Relaxed point defects in Se3Cd4S5Mg4 (P-4m2)

Each is one defect in a periodic cell, named by the atoms that it adds and removes. Nearby atoms may have rearranged, and its site needn't be the most stable one. Unless it was free, the lattice is the bulk crystal's, which may come from another functional.

Mg in place of one Se atom (Cd32Mg33S40Se23, charge +3, atomic moments summing to 0.4 μB), relaxed in r2SCAN:
128
Lattice="8.3233 8.3233 0 -8.3233 8.3233 0 0 0 23.2825" pbc="T T T"
Se -4.171 8.324 0.003
Se 0.045 8.323 0.032
Se 4.289 8.324 0.103
Cd 3.985 6.056 1.648
Cd -4.146 6.24 1.628
Cd -0.022 6.198 1.609
Mg 6.364 8.323 1.646
Cd -4.147 10.407 1.629
Cd -0.023 10.447 1.609
Cd 3.987 10.592 1.649
Cd 0.1 2.242 1.786
Cd 0.1 14.393 1.794
Se -2.079 6.226 3.241
Se 6.175 6.285 3.24
Se -2.08 10.421 3.24
Se 6.176 10.363 3.24
Se 2.009 6.238 3.284
Se -6.173 6.265 3.304
Se -6.175 10.383 3.302
Se 2.009 10.41 3.284
Cd 2.088 4.167 4.933
Cd -2.071 8.324 4.889
Cd 2.059 8.325 4.927
Cd 2.088 12.48 4.935
Cd -2.083 4.265 4.985
Cd -6.216 8.325 4.976
Cd -2.084 12.382 4.985
Cd 6.227 8.325 5.08
S 0.004 4.15 6.363
S 4.16 4.172 6.373
S -8.303 8.324 6.388
S -4.127 8.324 6.371
S -0.012 8.324 6.36
S 4.118 8.324 6.396
S 0.004 12.498 6.362
S 4.161 12.475 6.374
Mg 0.008 2.087 7.735
Mg -4.153 6.246 7.72
Mg 0.006 6.247 7.711
Mg 4.159 6.238 7.74
Mg -4.153 10.401 7.719
Mg 0.006 10.401 7.711
Mg 4.159 10.409 7.74
Mg 0.007 14.561 7.735
S -2.076 2.079 9.002
S -6.232 6.242 9.001
S -2.071 6.238 8.995
S 2.078 6.239 9.005
S -6.232 10.405 9.001
S -2.072 10.41 8.995
S 2.078 10.408 9.006
S -2.076 14.568 9.002
Mg -2.072 4.163 10.34
Mg 2.087 4.16 10.343
Mg -6.231 8.323 10.339
Mg -2.071 8.324 10.328
Mg 2.084 8.324 10.34
Mg 6.249 8.323 10.344
Mg -2.072 12.484 10.34
Mg 2.087 12.488 10.344
S -4.153 4.163 11.639
S 0.007 4.161 11.643
S -8.314 8.324 11.637
S -4.149 8.323 11.635
S 0.005 8.323 11.636
S 4.168 8.324 11.64
S -4.153 12.484 11.639
S 0.007 12.486 11.643
Mg 0.012 2.078 12.952
Mg -4.145 6.244 12.951
Mg 0.011 6.246 12.95
Mg 4.169 6.24 12.951
Mg -4.145 10.403 12.951
Mg 0.01 10.401 12.95
Mg 4.169 10.407 12.951
Mg 0.012 14.569 12.952
S -2.071 2.085 14.274
S -6.229 6.243 14.274
S 2.09 6.247 14.278
S -2.066 6.253 14.279
S -6.229 10.404 14.274
S -2.066 10.394 14.28
S 2.09 10.4 14.278
S -2.071 14.562 14.274
Mg 6.235 8.324 15.549
Mg -2.058 4.17 15.559
Mg 2.086 4.163 15.559
Mg -6.208 8.324 15.558
Mg -2.061 8.323 15.588
Mg 2.085 8.323 15.576
Mg -2.059 12.477 15.558
Mg 2.086 12.484 15.559
S -4.147 4.169 16.878
S 0.014 4.183 16.911
S -8.315 8.324 16.862
S -4.146 8.323 16.924
S 0.019 8.324 16.933
S 4.171 8.323 16.914
S -4.147 12.478 16.878
S 0.014 12.464 16.911
Cd 0.017 2.067 18.278
Cd -4.118 6.224 18.337
Cd 4.166 6.218 18.31
Cd -4.118 10.423 18.337
Cd 4.166 10.429 18.31
Cd 0.017 14.58 18.278
Cd 0.025 6.249 18.381
Cd 0.025 10.398 18.381
Se 2.073 2.138 19.956
Se -2.05 2.155 19.96
Se 2.131 6.237 20.029
Se -2.064 6.265 20.026
Se -2.064 10.383 20.026
Se 2.13 10.41 20.029
Se -2.05 14.492 19.961
Se 2.073 14.509 19.956
Cd 5.791 8.324 21.213
Cd -5.753 8.324 21.255
Cd -2.088 4.196 21.616
Cd 2.072 4.161 21.625
Cd 1.982 8.323 21.569
Cd -2.09 12.451 21.616
Cd 2.073 12.486 21.626
Cd -2.029 8.324 21.66
Se -4.168 4.208 23.237
Se -4.168 12.439 23.237
Se -0.009 4.085 23.263
Se -0.01 12.56 23.262

Cd in place of one Se atom (Cd33Mg32S40Se23, charge +4), relaxed in r2SCAN:
128
Lattice="8.3233 8.3233 0 -8.3233 8.3233 0 0 0 23.2825" pbc="T T T"
Se -4.187 8.323 -0.001
Se 4.211 8.325 0.026
Cd 3.923 6.016 1.602
Cd -4.148 6.246 1.619
Cd -0.023 6.243 1.581
Cd -4.149 10.4 1.619
Cd -0.023 10.403 1.581
Cd 3.923 10.632 1.604
Cd 6.101 8.324 1.792
Cd 0.065 2.71 2.058
Cd 0.067 13.937 2.057
Se -2.074 6.227 3.228
Se -2.075 10.421 3.227
Se 2 6.234 3.282
Se 6.154 6.215 3.293
Se -6.163 6.274 3.317
Se -6.162 10.373 3.317
Se 1.998 10.413 3.283
Se 6.152 10.429 3.292
Cd -2.063 8.324 4.888
Cd 2.051 8.323 4.938
Cd 2.129 4.164 4.951
Cd -6.222 8.324 5.02
Cd 2.13 12.484 4.951
Cd -2.065 4.398 5.104
Cd -2.065 12.248 5.105
Cd 6.252 8.325 5.161
S -4.155 4.155 6.409
S 0.047 4.158 6.379
S 4.167 4.169 6.408
S -8.286 8.323 6.428
S -4.117 8.323 6.368
S -0.012 8.323 6.362
S 4.114 8.323 6.392
S 0.048 12.489 6.379
Mg 0.029 6.257 7.74
Mg 0.028 10.389 7.739
Mg 0.018 2.099 7.77
Mg 4.169 6.247 7.767
Mg -4.151 6.261 7.753
Mg -4.15 10.385 7.753
Mg 4.169 10.399 7.767
Mg 0.018 14.548 7.771
S -2.068 2.078 9.009
S -6.225 6.243 9.016
S -2.058 6.238 8.993
S 2.094 6.243 9.019
S -6.224 10.404 9.015
S -2.058 10.409 8.993
S 2.093 10.403 9.019
S -2.068 14.568 9.009
Mg -2.064 4.166 10.35
Mg -2.059 8.323 10.336
Mg 2.098 4.161 10.359
Mg -6.224 8.324 10.359
Mg 2.098 8.323 10.361
Mg 6.259 8.323 10.358
Mg -2.064 12.48 10.35
Mg 2.098 12.485 10.359
S -4.142 4.164 11.64
S 0.015 4.161 11.641
S -8.307 8.324 11.639
S -4.137 8.323 11.63
S 0.014 8.323 11.634
S 4.18 8.323 11.644
S -4.143 12.482 11.64
S 0.015 12.485 11.641
Mg 0.018 2.079 12.949
Mg -4.136 6.246 12.948
Mg 0.018 6.247 12.947
Mg 4.177 6.239 12.95
Mg -4.136 10.4 12.948
Mg 0.018 10.4 12.947
Mg 0.018 14.568 12.948
Mg 4.177 10.408 12.95
S -2.064 2.085 14.267
S -6.222 6.246 14.262
S 2.097 6.247 14.27
S -2.058 6.256 14.271
S -6.222 10.401 14.262
S -2.058 10.391 14.271
S 2.097 10.4 14.271
S -2.064 14.562 14.267
Mg -2.054 4.172 15.536
Mg 2.091 4.159 15.536
Mg -6.199 8.324 15.542
Mg 6.241 8.323 15.53
Mg -2.054 12.476 15.536
Mg 2.091 12.488 15.536
Mg -2.055 8.323 15.575
Mg 2.089 8.323 15.559
S -8.309 8.323 16.844
S -4.143 4.181 16.856
S 0.018 4.175 16.888
S -4.14 8.323 16.912
S 0.025 8.323 16.921
S 4.177 8.323 16.899
S -4.143 12.467 16.855
S 0.018 12.472 16.889
Cd 0.024 2.064 18.246
Cd 0.023 14.583 18.247
Cd -4.114 6.226 18.314
Cd 0.022 6.238 18.338
Cd 4.179 6.209 18.261
Cd -4.112 10.421 18.314
Cd 0.023 10.408 18.338
Cd 4.18 10.438 18.26
Se 2.074 2.143 19.937
Se -2.048 2.165 19.935
Se -2.049 14.482 19.936
Se 2.073 14.507 19.938
Se 2.136 6.201 19.987
Se -2.057 6.272 20.007
Se -2.056 10.374 20.007
Se 2.137 10.448 19.987
Cd 5.698 8.324 21.111
Cd -5.73 8.326 21.213
Cd 1.835 8.325 21.399
Cd 2.082 4.148 21.604
Cd -2.109 4.202 21.57
Cd -2.065 8.323 21.637
Cd -2.11 12.444 21.57
Cd 2.083 12.502 21.604
Se -0.021 4.126 23.229
Se -4.163 4.23 23.219
Se -4.163 12.416 23.219
Se -0.022 12.522 23.229
Se 0.035 8.323 23.272

Cd in place of one Se atom (Cd33Mg32S40Se23, charge -1, atomic moments summing to 0.5 μB), relaxed in r2SCAN:
128
Lattice="8.3233 8.3233 0 -8.3233 8.3233 0 0 0 23.2825" pbc="T T T"
Se 0.024 8.304 0.091
Se 4.132 8.304 0.09
Se 0.029 12.504 0.09
Se 4.136 12.505 0.09
Cd 0.176 2.082 1.188
Cd -4.339 10.404 1.192
Cd 0.076 6.177 1.72
Cd 4.089 6.178 1.718
Cd -4.236 6.309 1.719
Cd -0.082 10.405 1.73
Cd 4.245 10.404 1.73
Cd 0.076 14.631 1.717
Se -1.836 2.082 3.143
Cd 2.078 2.076 3.062
Se -2.325 10.405 3.144
Se -2.081 6.243 3.257
Se 6.244 6.243 3.257
Se 2.082 10.405 3.293
Se 2.083 5.869 3.43
Se -6.242 6.617 3.43
Cd -2.057 4.11 4.818
Cd 2.083 8.186 4.785
Cd -2.103 8.377 4.818
Cd 6.271 8.378 4.819
Cd -2.107 12.431 4.819
Cd 2.08 12.624 4.785
Cd 2.081 3.636 5.304
Cd -6.239 8.849 5.309
S 0 8.33 6.31
S 4.166 8.33 6.31
S -0.002 12.479 6.31
S 4.163 12.479 6.31
S -0.108 4.171 6.5
S -4.051 8.314 6.502
S 8.218 8.315 6.503
S -4.055 12.494 6.502
Mg 0.026 10.405 7.626
Mg 4.137 10.405 7.626
Mg -4.137 6.189 7.688
Mg -0.022 6.296 7.686
Mg 4.186 6.296 7.688
Mg -0.023 14.512 7.688
Mg -0.089 2.082 7.774
Mg -4.071 10.405 7.775
S 2.081 2.082 8.996
S 2.082 6.27 8.991
S 2.082 10.405 8.995
S 2.081 14.539 8.992
S -2.079 6.243 9.05
S 6.243 6.243 9.052
S -1.992 10.405 9.067
S 6.155 10.405 9.066
Mg 2.082 4.178 10.294
Mg -6.243 8.308 10.294
Mg -2.069 8.318 10.35
Mg 2.081 8.334 10.324
Mg 2.081 12.475 10.324
Mg -2.092 4.168 10.35
Mg 6.23 8.318 10.351
Mg -2.068 12.491 10.352
S 0.011 4.162 11.636
S 4.153 4.161 11.637
S -8.314 8.324 11.637
S -4.172 8.324 11.636
S 0.014 8.316 11.665
S 4.147 8.315 11.666
S 0.015 12.494 11.666
S 4.148 12.494 11.665
Mg 0.01 2.082 12.95
Mg 0.007 6.233 12.971
Mg 4.155 6.233 12.972
Mg -4.168 6.253 12.97
Mg -4.172 10.404 12.95
Mg 0.002 10.404 12.965
Mg 4.16 10.405 12.965
Mg 0.007 14.577 12.972
S -2.073 2.081 14.259
S 2.081 2.081 14.27
S -2.081 6.243 14.278
S 2.081 6.228 14.294
S 6.242 6.243 14.278
S -6.242 6.258 14.295
S -2.089 10.404 14.259
S 2.081 10.405 14.273
Mg 2.081 4.144 15.612
Mg -2.08 4.155 15.595
Mg -6.243 8.342 15.613
Mg -2.082 8.331 15.595
Mg 2.08 8.325 15.594
Mg 6.244 8.332 15.595
Mg -2.083 12.478 15.595
Mg 2.081 12.484 15.594
S -0.004 0.023 16.903
S -0.004 4.139 16.902
S -4.158 8.347 16.902
S 0 8.339 16.889
S 4.161 8.339 16.887
S -4.158 12.463 16.903
S 0 12.469 16.887
S 4.162 12.47 16.889
Cd -0.03 2.081 18.437
Cd -4.169 6.246 18.358
Cd 0.006 6.24 18.359
Cd 4.154 6.241 18.358
Cd -4.132 10.405 18.437
Cd 0.017 10.405 18.409
Cd 4.144 10.404 18.409
Cd 0.006 14.567 18.358
Se -2.082 6.243 19.942
Se 6.241 6.241 19.941
Se 2.081 2.081 20.008
Se 2.08 6.327 19.964
Se -2.042 10.404 20.045
Se 6.203 10.404 20.044
Se 2.08 14.481 19.963
Se 2.08 10.404 20.053
Cd -2.208 4.211 21.628
Cd 2.083 4.231 21.56
Cd -6.245 8.255 21.559
Cd -1.954 8.274 21.629
Cd 6.108 8.274 21.627
Cd -1.949 12.534 21.628
Cd 2.077 8.336 21.718
Cd 2.083 12.473 21.716
Se -0.042 4.31 23.108
Se 4.209 4.308 23.109
Se -4.12 8.177 23.108
Se -0.048 16.5 23.107

Se in place of one Cd atom (Cd63Mg64S80Se49, charge +2), relaxed in r2SCAN:
256
Lattice="16.6466 0 0 0 16.6466 0 0 0 23.2825" pbc="T T T"
Se 8.322 0.003 0.007
Se 16.643 0.05 0.046
Se 16.643 4.122 0.035
Se 8.322 4.16 0.007
Se 8.323 8.328 -0.002
Se 8.323 12.481 -0.001
Cd 4.22 2.082 1.535
Cd 12.422 2.082 1.528
Se -0.001 2.081 1.642
Cd 8.323 2.082 1.627
Cd 4.196 6.278 1.622
Cd 8.322 6.254 1.616
Cd 12.447 6.278 1.622
Cd -0.001 10.406 1.623
Cd 4.174 10.405 1.632
Cd 8.323 10.405 1.625
Cd 12.471 10.404 1.632
Cd 4.197 14.531 1.623
Cd 12.447 14.53 1.622
Cd 8.322 14.555 1.616
Cd -0.001 6.298 1.69
Cd -0.001 14.509 1.697
Se 2.031 2.077 3.202
Se 6.212 2.081 3.244
Se 10.437 2.081 3.244
Se 14.619 2.078 3.193
Se 2.104 6.249 3.246
Se 14.539 6.25 3.245
Se 2.079 10.404 3.24
Se 6.247 10.405 3.249
Se 10.399 10.404 3.249
Se 14.566 10.404 3.24
Se 2.107 14.557 3.248
Se 14.538 14.558 3.247
Se 6.252 6.251 3.251
Se 10.392 6.251 3.251
Se 6.253 14.559 3.251
Se 10.392 14.558 3.251
Cd 2.07 4.244 4.923
Cd 6.254 4.175 4.868
Cd 10.394 4.175 4.867
Cd 14.58 4.247 4.924
Cd 2.086 8.348 4.892
Cd 6.247 8.334 4.879
Cd 10.399 8.334 4.879
Cd 14.56 8.349 4.893
Cd 2.086 12.458 4.894
Cd 6.247 12.474 4.88
Cd 10.399 12.474 4.88
Cd 14.559 12.458 4.895
Cd 2.07 16.56 4.928
Cd 6.253 16.635 4.868
Cd 10.394 16.634 4.867
Cd 14.579 16.561 4.926
S 4.16 0.016 6.34
S 8.324 0.006 6.345
S 12.489 0.017 6.338
S 4.159 4.145 6.338
S 12.49 4.144 6.336
S 8.324 4.156 6.344
S 0 0.012 6.373
S 0.001 4.149 6.372
S 0 8.319 6.353
S 4.164 8.321 6.354
S 8.323 8.322 6.354
S 12.482 8.321 6.354
S 0 12.489 6.354
S 4.165 12.487 6.355
S 8.323 12.486 6.354
S 12.481 12.488 6.355
Mg 0.001 2.081 7.724
Mg 4.162 2.081 7.692
Mg 8.324 2.081 7.677
Mg 12.486 2.081 7.692
Mg 4.165 6.243 7.676
Mg 8.324 6.243 7.671
Mg 12.483 6.242 7.675
Mg 0.001 6.257 7.699
Mg 0 10.404 7.684
Mg 4.166 10.404 7.681
Mg 8.323 10.404 7.675
Mg 12.481 10.404 7.681
Mg 0 14.55 7.701
Mg 4.165 14.565 7.677
Mg 8.323 14.566 7.671
Mg 12.482 14.566 7.676
S 2.086 2.081 9.004
S 6.243 2.081 8.989
S 10.405 2.081 8.989
S 14.562 2.081 9.004
S 2.086 6.237 8.991
S 6.243 6.235 8.984
S 10.405 6.234 8.984
S 14.561 6.237 8.99
S 2.082 10.404 8.99
S 6.244 10.404 8.99
S 10.402 10.404 8.99
S 14.564 10.404 8.99
S 2.086 14.571 8.991
S 6.243 14.574 8.985
S 10.404 14.574 8.984
S 14.561 14.571 8.991
Mg 6.246 0 10.325
Mg 10.401 0 10.325
Mg 2.085 4.166 10.335
Mg 6.246 4.162 10.325
Mg 10.401 4.162 10.325
Mg 14.562 4.166 10.335
Mg 2.085 8.325 10.322
Mg 6.244 8.322 10.317
Mg 10.403 8.322 10.317
Mg 14.562 8.325 10.322
Mg 2.085 12.483 10.322
Mg 6.244 12.486 10.317
Mg 10.403 12.487 10.317
Mg 14.562 12.483 10.322
Mg 2.085 16.643 10.335
Mg 14.562 16.643 10.335
S 0 -0.001 11.642
S 4.166 0 11.644
S 8.323 0 11.644
S 12.481 0 11.644
S 0 4.163 11.642
S 4.166 4.162 11.645
S 8.323 4.162 11.644
S 12.482 4.162 11.644
S 0 8.323 11.635
S 4.163 8.324 11.638
S 8.323 8.323 11.637
S 12.483 8.323 11.638
S 0 12.486 11.635
S 4.163 12.485 11.638
S 8.323 12.486 11.637
S 12.483 12.485 11.638
Mg 0 2.081 12.963
Mg 4.165 2.081 12.966
Mg 8.323 2.081 12.967
Mg 12.482 2.081 12.966
Mg 0 6.247 12.963
Mg 4.165 6.247 12.964
Mg 8.323 6.247 12.965
Mg 12.482 6.247 12.964
Mg 0 10.405 12.961
Mg 4.165 10.405 12.963
Mg 8.323 10.405 12.964
Mg 12.482 10.405 12.963
Mg 0 14.562 12.962
Mg 4.165 14.562 12.964
Mg 8.323 14.562 12.965
Mg 12.482 14.562 12.964
S 2.08 2.082 14.287
S 6.242 2.081 14.293
S 10.405 2.081 14.293
S 14.566 2.081 14.287
S 2.081 6.246 14.285
S 6.242 6.245 14.291
S 10.404 6.245 14.291
S 14.566 6.246 14.285
S 2.08 10.406 14.286
S 6.241 10.405 14.292
S 10.405 10.405 14.292
S 14.566 10.405 14.286
S 2.081 14.564 14.285
S 6.242 14.564 14.291
S 10.404 14.564 14.291
S 14.566 14.564 14.285
Mg 2.086 4.166 15.594
Mg 6.244 4.165 15.604
Mg 10.402 4.165 15.604
Mg 14.561 4.166 15.594
Mg 2.082 8.326 15.602
Mg 6.241 8.325 15.609
Mg 10.405 8.325 15.609
Mg 14.564 8.326 15.602
Mg 2.082 12.484 15.603
Mg 6.24 12.485 15.61
Mg 10.406 12.484 15.609
Mg 14.564 12.484 15.603
Mg 2.086 16.644 15.594
Mg 6.244 16.644 15.604
Mg 10.402 16.644 15.604
Mg 14.561 16.644 15.594
S 8.323 -0.001 16.927
S 0 4.171 16.91
S 4.158 4.167 16.926
S 8.323 4.163 16.927
S 12.488 4.167 16.926
S 0 8.327 16.923
S 4.156 8.323 16.933
S 8.323 8.325 16.926
S 12.49 8.322 16.932
S 0 12.485 16.924
S 4.155 12.489 16.934
S 8.323 12.484 16.926
S 12.491 12.488 16.933
S 0 16.64 16.91
S 4.158 16.643 16.927
S 12.488 16.643 16.926
Cd 0 2.082 18.347
Cd 4.187 2.082 18.378
Cd 8.322 2.081 18.392
Cd 12.457 2.082 18.376
Cd -0.001 6.247 18.381
Cd 4.166 6.244 18.402
Cd 8.322 6.247 18.396
Cd 12.479 6.244 18.401
Cd 0 10.406 18.398
Cd 4.167 10.406 18.404
Cd 8.323 10.405 18.402
Cd 12.478 10.405 18.403
Cd 0 14.565 18.382
Cd 4.165 14.568 18.404
Cd 8.322 14.562 18.396
Cd 12.48 14.566 18.402
Se 2.069 2.086 20
Se 6.241 2.082 20.032
Se 10.404 2.081 20.032
Se 14.576 2.083 19.998
Se 6.241 6.249 20.031
Se 10.404 6.249 20.03
Se 2.064 6.252 20.039
Se 14.581 6.251 20.038
Se 2.078 10.408 20.032
Se 6.243 10.405 20.031
Se 10.402 10.405 20.031
Se 14.568 10.406 20.031
Se 2.063 14.565 20.043
Se 6.241 14.561 20.031
Se 10.405 14.56 20.03
Se 14.583 14.561 20.041
Cd 2.155 0.021 21.597
Cd 14.488 0.016 21.592
Cd 2.152 4.153 21.595
Cd 6.266 4.169 21.632
Cd 10.376 4.169 21.631
Cd 14.49 4.151 21.593
Cd 6.252 8.33 21.648
Cd 10.393 8.33 21.647
Cd 6.252 12.479 21.648
Cd 10.393 12.479 21.647
Cd 6.267 16.641 21.632
Cd 10.376 16.64 21.631
Cd 2.094 8.34 21.653
Cd 14.551 8.337 21.653
Cd 2.095 12.476 21.654
Cd 14.551 12.473 21.653
Se 4.162 4.193 23.274
Se 12.481 4.195 23.272
Se -0.001 8.303 23.279
Se 4.167 8.336 23.277
Se 12.478 8.336 23.277
Se -0.001 12.51 23.28
Se 4.168 12.474 23.277
Se 12.478 12.473 23.277
Se 4.164 16.617 23.276
Se 12.481 16.614 23.273

One Se vacancy (Cd64Mg64S80Se47, charge +2), relaxed in r2SCAN:
255
Lattice="16.6466 0 0 0 16.6466 0 0 0 23.2825" pbc="T T T"
Se 4.12 0.001 0.025
Se 8.324 0.001 0.023
Se 12.528 0.001 0.025
Se 4.188 4.189 -0.001
Se 8.324 4.163 -0.001
Se 12.459 4.189 -0.001
Se 4.162 8.324 0
Se 8.323 8.324 0
Se 12.484 8.324 0
Se 4.188 12.459 -0.001
Se 8.323 12.484 -0.001
Se 12.459 12.459 0
Cd 4.205 2.133 1.616
Cd 8.324 2.102 1.635
Cd 12.443 2.133 1.616
Cd 8.323 6.248 1.624
Cd 0 6.267 1.609
Cd 4.17 6.266 1.646
Cd 12.477 6.266 1.646
Cd 0 10.379 1.609
Cd 4.17 10.382 1.646
Cd 8.323 10.399 1.624
Cd 12.477 10.382 1.646
Cd 4.205 14.515 1.616
Cd 8.324 14.546 1.635
Cd 12.443 14.515 1.617
Cd 0.001 2.595 2.044
Cd 0.001 14.051 2.044
Se 2.071 6.23 3.243
Se 14.576 6.23 3.243
Se 2.071 10.417 3.243
Se 14.576 10.417 3.243
Se 2.161 2.066 3.306
Se 6.248 2.076 3.255
Se 10.399 2.076 3.255
Se 14.486 2.066 3.306
Se 6.25 6.243 3.25
Se 10.397 6.242 3.251
Se 6.25 10.405 3.25
Se 10.397 10.405 3.25
Se 2.161 14.581 3.306
Se 6.248 14.571 3.255
Se 10.399 14.571 3.255
Se 14.487 14.581 3.306
Cd 6.252 0 4.889
Cd 10.395 0 4.889
Cd 2.115 4.196 4.933
Cd 6.253 4.17 4.879
Cd 10.394 4.17 4.879
Cd 14.532 4.195 4.933
Cd 2.078 8.324 4.872
Cd 6.247 8.324 4.879
Cd 10.4 8.324 4.879
Cd 14.569 8.323 4.872
Cd 2.115 12.452 4.933
Cd 6.253 12.477 4.879
Cd 10.394 12.477 4.879
Cd 14.532 12.451 4.933
Cd 2.079 0 4.969
Cd 14.568 0 4.969
S 0 8.323 6.346
S 4.158 8.324 6.343
S 12.489 8.323 6.343
S 0 0 6.399
S 4.18 0 6.377
S 8.324 0 6.364
S 12.467 0 6.377
S 0 4.16 6.353
S 4.188 4.166 6.378
S 8.323 4.159 6.359
S 12.46 4.166 6.378
S 8.323 8.323 6.352
S 0 12.487 6.353
S 4.187 12.481 6.377
S 8.323 12.488 6.359
S 12.459 12.481 6.377
Mg 0 2.097 7.706
Mg 4.173 2.085 7.699
Mg 8.323 2.083 7.686
Mg 12.474 2.085 7.699
Mg 0 6.249 7.681
Mg 8.323 6.246 7.676
Mg 4.17 6.257 7.687
Mg 12.477 6.256 7.687
Mg 0 10.398 7.681
Mg 4.17 10.391 7.687
Mg 8.323 10.401 7.676
Mg 12.477 10.39 7.687
Mg 0 14.55 7.706
Mg 4.173 14.562 7.699
Mg 8.324 14.564 7.686
Mg 12.474 14.562 7.699
S 2.086 2.083 8.999
S 6.249 2.081 9.006
S 10.398 2.081 9.005
S 14.561 2.083 8.999
S 2.082 6.243 8.988
S 6.248 6.246 8.996
S 10.399 6.246 8.996
S 14.564 6.243 8.988
S 2.082 10.404 8.988
S 6.248 10.401 8.996
S 10.399 10.401 8.996
S 14.564 10.404 8.988
S 2.086 14.564 8.999
S 6.249 14.566 9.005
S 10.398 14.566 9.005
S 14.561 14.564 8.999
Mg 2.084 0 10.326
Mg 6.247 0 10.33
Mg 10.4 0 10.33
Mg 14.563 0 10.326
Mg 2.085 4.168 10.323
Mg 6.247 4.167 10.324
Mg 10.4 4.167 10.324
Mg 14.562 4.168 10.323
Mg 2.083 8.323 10.318
Mg 6.247 8.323 10.323
Mg 10.4 8.323 10.323
Mg 14.564 8.323 10.318
Mg 2.085 12.479 10.323
Mg 6.247 12.479 10.324
Mg 10.4 12.479 10.324
Mg 14.562 12.479 10.323
S 0 0 11.641
S 4.163 0 11.645
S 12.484 0 11.645
S 0 4.163 11.636
S 4.164 4.165 11.641
S 8.323 4.163 11.647
S 12.482 4.165 11.641
S 0 8.323 11.63
S 4.163 8.323 11.635
S 8.323 8.323 11.641
S 12.484 8.323 11.635
S 0 12.484 11.636
S 4.164 12.482 11.641
S 8.323 12.483 11.646
S 12.483 12.482 11.641
S 8.323 0 11.652
Mg 0 2.084 12.956
Mg 4.168 2.085 12.958
Mg 8.323 2.083 12.964
Mg 12.479 2.085 12.958
Mg 0 6.247 12.952
Mg 4.167 6.247 12.958
Mg 8.323 6.247 12.959
Mg 12.48 6.247 12.958
Mg 0 10.4 12.952
Mg 4.167 10.4 12.958
Mg 8.323 10.4 12.959
Mg 12.48 10.4 12.958
Mg 0 14.563 12.956
Mg 4.168 14.562 12.958
Mg 8.323 14.564 12.964
Mg 12.479 14.562 12.958
S 2.083 2.086 14.283
S 6.243 2.083 14.293
S 10.404 2.083 14.293
S 14.564 2.086 14.283
S 2.081 6.249 14.276
S 6.246 6.248 14.286
S 10.401 6.248 14.286
S 14.566 6.249 14.277
S 2.081 10.398 14.277
S 6.246 10.399 14.286
S 10.401 10.399 14.286
S 14.566 10.398 14.277
S 2.083 14.561 14.283
S 6.243 14.564 14.293
S 10.404 14.564 14.293
S 14.564 14.561 14.283
Mg 2.097 0 15.575
Mg 6.249 0 15.6
Mg 10.398 0 15.6
Mg 14.55 0 15.575
Mg 2.085 4.173 15.583
Mg 6.256 4.17 15.595
Mg 10.391 4.17 15.595
Mg 14.562 4.173 15.583
Mg 2.083 8.323 15.597
Mg 6.246 8.323 15.606
Mg 10.401 8.323 15.606
Mg 14.564 8.323 15.597
Mg 2.085 12.474 15.583
Mg 6.256 12.477 15.595
Mg 10.391 12.477 15.595
Mg 14.562 12.474 15.583
S 0 0 16.882
S 4.16 0 16.928
S 8.323 0 16.935
S 12.487 0 16.928
S 0 4.18 16.905
S 4.166 4.188 16.904
S 8.323 4.158 16.938
S 12.481 4.188 16.904
S 0 8.324 16.919
S 4.159 8.323 16.923
S 8.323 8.324 16.93
S 12.488 8.323 16.924
S 0 12.467 16.905
S 4.166 12.459 16.904
S 8.324 12.489 16.938
S 12.481 12.46 16.904
Cd 0 2.078 18.312
Cd 4.195 2.115 18.348
Cd 12.452 2.115 18.348
Cd 4.195 14.532 18.348
Cd 12.452 14.532 18.349
Cd 0 14.569 18.313
Cd 8.323 2.078 18.409
Cd 8.323 6.247 18.403
Cd 0 6.252 18.392
Cd 4.17 6.253 18.402
Cd 12.477 6.253 18.403
Cd 0 10.395 18.393
Cd 4.17 10.394 18.402
Cd 8.323 10.4 18.403
Cd 12.477 10.394 18.403
Cd 8.324 14.569 18.409
Se 6.23 2.072 20.038
Se 10.417 2.072 20.038
Se 2.066 2.16 19.976
Se 14.581 2.16 19.976
Se 2.076 6.247 20.027
Se 14.571 6.247 20.027
Se 6.242 6.25 20.031
Se 10.405 6.25 20.031
Se 2.076 10.4 20.027
Se 6.242 10.397 20.031
Se 10.405 10.397 20.031
Se 14.571 10.4 20.027
Se 2.066 14.488 19.976
Se 14.581 14.488 19.976
Se 6.23 14.575 20.038
Se 10.417 14.576 20.038
Cd 2.597 0 21.24
Cd 14.05 0.001 21.24
Cd 6.266 4.171 21.635
Cd 10.382 4.171 21.635
Cd 2.102 8.324 21.646
Cd 14.545 8.324 21.646
Cd 6.265 12.477 21.635
Cd 10.382 12.477 21.635
Cd 6.269 0.001 21.67
Cd 10.379 0.001 21.671
Cd 2.132 4.203 21.665
Cd 14.515 4.203 21.666
Cd 6.248 8.324 21.658
Cd 10.399 8.324 21.658
Cd 2.132 12.444 21.665
Cd 14.515 12.444 21.665
Se 0.001 4.116 23.258
Se 0 8.323 23.257
Se 0 12.529 23.258
